Relaxed structures: Zn0.0625Cd0.9375Se/Zn0.625Cd0.375Se0.5Te0.5 on Zn0.125Cd0.875Se(001)

Each layer is strained to the substrate's lattice, and an alloy is one quasirandom cell.

Bulk Zn0.625Cd0.375Se0.5Te0.5, strained in its (001) plane (6 Cd, 8 Se, 8 Te and 10 Zn atoms), relaxed in r2SCAN+rVV10:
32
Lattice="8.5659 0 0 0 8.5659 0 0 0 11.9824" pbc="T T T"
Zn 4.172 4.32 0.562
Cd 0.14 4.403 0.673
Zn 0.037 8.431 0.744
Cd 4.261 8.544 0.651
Te 6.295 4.313 2.077
Se 6.514 8.497 2.061
Se 2.314 4.437 2.172
Se 2.073 8.408 2.176
Cd 2.176 2.146 3.516
Cd 6.394 2.023 3.645
Zn 2.254 6.423 3.67
Cd 6.286 6.509 3.795
Te 0.12 6.366 5.216
Te 0.038 2.206 5.3
Se 4.124 6.463 5.324
Te 4.238 2.094 5.403
Zn 4.252 4.403 6.728
Zn 0.021 4.311 6.818
Zn 4.148 8.435 6.829
Cd 0.115 8.545 6.958
Te 2.157 4.312 8.325
Te 6.405 4.333 8.29
Se 2.295 8.535 8.441
Te 6.275 8.543 8.386
Zn 2.258 2.072 9.739
Zn 6.302 2.18 9.827
Zn 2.16 6.496 9.819
Zn 6.413 6.417 9.901
Se 0.032 6.554 11.129
Te 0.037 2.019 11.184
Se 4.236 2.24 11.203
Se 4.252 6.338 11.154

A superlattice of the two layers (33 Cd, 36 Se, 12 Te and 15 Zn atoms), relaxed in r2SCAN:
96
Lattice="8.5659 0 0 0 8.5659 0 0 0 36.3653" pbc="T T T"
Cd 4.253 4.381 0.711
Cd 0.009 4.316 0.846
Zn 0.038 8.525 0.844
Cd 4.24 8.463 0.807
Se 6.522 8.518 2.193
Se 2.174 4.299 2.344
Se 6.374 4.315 2.293
Se 2.036 8.536 2.283
Cd 2.141 2.119 3.823
Cd 6.418 2.106 3.753
Cd 6.436 6.447 3.844
Cd 2.125 6.433 3.879
Se 4.299 2.131 5.345
Se 8.542 2.141 5.336
Se 4.29 6.428 5.382
Se 8.552 6.419 5.405
Cd 4.282 0.008 6.911
Cd 8.56 0.018 6.903
Cd 4.283 4.27 6.917
Cd 8.558 4.259 6.912
Se 2.135 0.002 8.441
Se 6.423 0 8.443
Se 2.127 4.281 8.466
Se 6.431 4.281 8.469
Cd 2.109 2.127 10.001
Cd 6.446 2.127 9.994
Cd 2.109 6.439 10.004
Cd 6.445 6.437 9.997
Se 4.282 2.16 11.49
Se 4.282 6.406 11.507
Se 8.555 2.03 11.58
Se 8.554 6.548 11.594
Cd 4.302 0.009 13.003
Zn 8.54 0.015 13.006
Cd 8.551 4.283 12.979
Cd 4.291 4.273 13.062
Se 2.028 0.02 14.37
Se 6.531 0.031 14.447
Se 2.107 4.265 14.535
Se 6.454 4.255 14.576
Cd 2.081 2.082 16.016
Cd 2.104 6.484 15.952
Cd 6.459 6.463 16.013
Cd 6.483 2.104 16.119
Se 4.237 2.221 17.546
Se 4.256 6.357 17.472
Se 0.025 6.565 17.568
Se 0.048 1.989 17.694
Zn 4.192 4.318 18.842
Cd 0.124 4.326 18.982
Cd 4.255 8.545 18.977
Zn 0.042 8.499 19.071
Te 6.29 4.305 20.38
Se 2.321 4.437 20.444
Se 6.512 8.516 20.37
Se 2.074 8.428 20.494
Cd 2.197 2.168 21.819
Cd 6.384 2.027 21.961
Zn 2.253 6.42 21.953
Cd 6.308 6.51 22.079
Te 0.13 6.369 23.506
Te 0.046 2.206 23.586
Se 4.133 6.467 23.596
Te 4.24 2.105 23.711
Zn 4.254 4.421 25.015
Zn 0.021 4.311 25.094
Zn 4.151 8.433 25.109
Cd 0.116 8.548 25.25
Te 2.16 4.313 26.597
Te 6.406 4.342 26.562
Se 2.305 8.536 26.718
Te 6.272 8.541 26.667
Zn 2.266 2.077 28.013
Zn 6.299 2.191 28.087
Zn 2.18 6.491 28.084
Zn 6.412 6.416 28.18
Te 0.037 2.02 29.424
Se 4.256 6.323 29.441
Se 0.044 6.556 29.368
Se 4.239 2.254 29.479
Zn 4.164 4.318 30.859
Cd 0.146 4.404 30.88
Cd 4.264 8.55 30.886
Zn 0.034 8.431 30.953
Te 6.333 4.311 32.318
Se 6.527 8.485 32.266
Se 2.27 4.43 32.442
Se 2.057 8.411 32.378
Cd 6.492 2.008 33.849
Cd 2.102 2.118 33.759
Zn 2.208 6.453 33.899
Cd 6.34 6.51 34.021
Se 4.13 6.462 35.437
Te 4.271 2.101 35.496
Te 0.119 6.517 35.524
Te 0.038 2.039 35.637
